Relaxed surfaces of ScBiO3 (R-3)

Miller indices refer to the conventional cell with roughly a = 5.7 Å, c = 14.4 Å. A slab's termination, or an adsorbate's site, needn't be the most stable one. Unless it was free, the lattice is the bulk crystal's, which may come from another functional.

A (0001) slab (6 Bi, 18 O and 6 Sc atoms), relaxed in r2SCAN:
30
Lattice="5.7142 0 0 -2.8571 4.9487 0 0 0 28.659" pbc="T T F"
Bi 0 0 7.536
O 1.846 0.04 8.517
O 4.757 1.579 8.517
O 1.969 3.33 8.517
Sc 0 3.299 9.337
Sc 2.857 1.65 9.73
O 1.074 2.085 10.731
O -1.588 2.976 10.731
O 0.514 4.836 10.731
Bi 0 0 11.45
Bi 0 3.299 12.41
O 1.578 0.244 13.14
O 4.714 1.244 13.14
O 2.28 3.46 13.14
Sc 2.857 1.65 14.025
Sc 0 0 14.634
O 3.858 0.405 15.519
O 1.279 1.405 15.519
O 3.434 3.138 15.519
Bi 0 3.299 16.249
Bi 2.857 1.65 17.209
O -0.514 1.762 17.928
O 1.588 3.622 17.928
O -1.074 4.513 17.928
Sc 0 0 18.929
Sc 0 3.299 19.322
O 3.815 0.071 20.142
O 1.011 1.61 20.142
O 3.746 3.268 20.142
Bi 2.857 1.65 21.123
